Relaxed structures: Fm-3m Mg2Si(110) on F-43m BeSe(110)

2 cells of Mg2Si(110) on 3 of BeSe(110), with [001] along [1-1-2]; the film is strained by −0.1% and −0.1% in the plane and +0.2% along its normal. The learned potential PET-MAD placed the film on the substrate, for up to three pairs of terminations. DFT then relaxed up to 6 Å on each side of the interface, with the rest of the substrate held and the rest of the film rigid, and the same atoms of each slab alone.

The interface (30 Be, 40 Mg, 30 Se and 20 Si atoms), relaxed in r2SCAN+rVV10:
120
Lattice="3.6455 5.1555 0 -7.291 5.1555 0 0 0 53.76" pbc="T T F"
Se 0.002 1.208 7.422
Se -3.643 6.363 7.422
Se 0.002 6.363 7.422
Be -1.821 2.209 7.97
Be -5.466 7.365 7.97
Be -1.821 7.365 7.97
Be 0.003 0.011 9.3
Be -3.643 5.167 9.3
Be 0.003 5.167 9.3
Se -5.467 3.871 9.362
Se -1.821 3.871 9.362
Se 1.824 3.871 9.362
Se 0.001 1.28 11.169
Be -1.821 2.573 11.191
Se -3.645 6.436 11.169
Se 0.001 6.436 11.169
Be -5.467 7.729 11.191
Be -1.821 7.729 11.191
Be 0 0 12.991
Se -5.468 3.867 12.991
Se -1.823 3.867 12.991
Se 1.823 3.867 12.991
Be -3.646 5.155 12.991
Be 0 5.155 12.991
Se 0 1.289 14.813
Be -1.823 2.578 14.813
Be 1.823 2.578 14.813
Se -3.646 6.444 14.813
Se 0 6.444 14.813
Be -1.823 7.733 14.813
Be 0 0 16.636
Se -5.468 3.867 16.636
Se -1.823 3.867 16.636
Se 1.823 3.867 16.636
Be -3.646 5.155 16.636
Be 0 5.155 16.636
Se 0 1.289 18.459
Be -1.823 2.578 18.459
Be 1.823 2.578 18.459
Se -3.646 6.444 18.459
Se 0 6.444 18.459
Be -1.823 7.733 18.459
Se -1.818 3.904 20.22
Be 0.02 5.153 20.232
Se 1.844 3.866 20.309
Be -7.271 5.161 20.293
Be -3.68 5.164 20.331
Se -1.841 9.003 20.268
Be -1.722 2.562 21.955
Se 0.016 6.553 21.995
Se 0.052 1.304 22.116
Be -1.943 7.681 22.063
Be -5.44 7.762 22.183
Se -3.695 6.359 22.255
Be 0.103 4.891 23.273
Se -1.67 3.827 23.731
Se -1.968 8.92 23.845
Be 0.039 0.164 24.059
Se 1.844 3.995 24.078
Be -3.645 4.734 24.111
Si 0.262 1.236 26.208
Mg -0.523 3.815 26.16
Mg 1.273 6.697 26.337
Si -3.314 4.077 26.431
Mg -4.372 6.499 26.358
Mg -2.325 9.097 26.407
Si 0.312 5.242 28.399
Mg 1.163 2.613 28.453
Mg 3.023 5.193 28.459
Mg -2.39 5.266 28.537
Si -3.382 7.788 28.492
Mg -0.632 7.853 28.525
Si 0.293 1.369 30.717
Si -3.347 3.929 30.749
Mg -0.609 3.938 30.708
Mg -4.28 6.501 30.718
Mg 1.224 6.52 30.698
Mg -2.45 9.106 30.719
Mg 1.207 2.65 32.951
Mg -2.439 5.228 32.951
Si 0.295 5.228 32.951
Mg 3.03 5.228 32.951
Si -3.35 7.806 32.951
Mg -0.616 7.806 32.951
Si 0.296 1.361 35.191
Si -3.35 3.939 35.191
Mg -0.616 3.939 35.191
Mg -4.261 6.517 35.191
Mg 1.207 6.517 35.191
Mg -2.439 9.095 35.191
Mg 1.207 2.65 37.431
Mg -2.439 5.228 37.431
Si 0.295 5.228 37.431
Mg 3.03 5.228 37.431
Si -3.35 7.806 37.431
Mg -0.616 7.806 37.431
Si 0.296 1.361 39.67
Si -3.35 3.939 39.67
Mg -0.616 3.939 39.67
Mg -4.261 6.517 39.67
Mg 1.207 6.517 39.67
Mg -2.439 9.095 39.67
Mg 1.207 2.65 41.91
Mg -2.439 5.228 41.91
Si 0.295 5.228 41.91
Mg 3.03 5.228 41.91
Si -3.35 7.806 41.91
Mg -0.616 7.806 41.91
Si 0.296 1.363 44.185
Si -3.349 3.941 44.185
Mg -0.6 3.96 44.165
Mg -4.245 6.538 44.165
Mg 1.192 6.495 44.164
Mg -2.454 9.073 44.164
Mg 1.278 2.75 46.286
Mg 2.954 5.124 46.287
Mg -2.367 5.327 46.286
Mg -0.691 7.702 46.287
Si 0.294 5.225 46.405
Si -3.352 7.803 46.405

The strained slab of Fm-3m Mg2Si(110) alone (40 Mg and 20 Si atoms), relaxed in r2SCAN+rVV10:
60
Lattice="3.6455 5.1555 0 -7.291 5.1555 0 0 0 33.6" pbc="T T F"
Si 0.295 1.379 6.698
Si -3.35 3.957 6.698
Mg -0.691 3.852 6.814
Mg -4.336 6.43 6.814
Mg 1.281 6.64 6.814
Mg -2.364 9.218 6.814
Si 0.296 5.246 8.911
Si -3.35 7.824 8.911
Mg 1.191 2.646 8.95
Mg -2.454 5.224 8.95
Mg 3.045 5.268 8.95
Mg -0.6 7.846 8.95
Si 0.295 1.379 11.216
Mg -0.622 3.949 11.193
Si -3.35 3.957 11.216
Mg -4.267 6.527 11.193
Mg 1.212 6.542 11.193
Mg -2.433 9.12 11.193
Mg 1.206 2.668 13.429
Mg -2.439 5.246 13.429
Si 0.295 5.245 13.429
Mg 3.029 5.246 13.429
Si -3.351 7.823 13.429
Mg -0.617 7.823 13.429
Si 0.295 1.379 15.669
Si -3.351 3.957 15.669
Mg -0.616 3.957 15.669
Mg -4.262 6.534 15.669
Mg 1.206 6.534 15.669
Mg -2.439 9.112 15.669
Mg 1.206 2.668 17.909
Mg -2.439 5.246 17.909
Si 0.295 5.245 17.909
Mg 3.029 5.246 17.909
Si -3.351 7.823 17.909
Mg -0.617 7.823 17.909
Si 0.295 1.379 20.149
Si -3.351 3.957 20.149
Mg -0.616 3.957 20.149
Mg -4.262 6.534 20.149
Mg 1.206 6.534 20.149
Mg -2.439 9.112 20.149
Mg 1.206 2.668 22.388
Mg -2.439 5.246 22.388
Si 0.295 5.245 22.388
Mg 3.029 5.246 22.388
Si -3.351 7.823 22.388
Mg -0.617 7.823 22.388
Mg -0.6 3.978 24.643
Mg 1.191 6.513 24.642
Mg -4.246 6.556 24.643
Mg -2.455 9.091 24.642
Si 0.296 1.381 24.663
Si -3.35 3.959 24.663
Mg 1.277 2.767 26.765
Mg 2.954 5.142 26.765
Mg -2.368 5.345 26.765
Mg -0.692 7.719 26.765
Si 0.293 5.243 26.883
Si -3.353 7.821 26.883
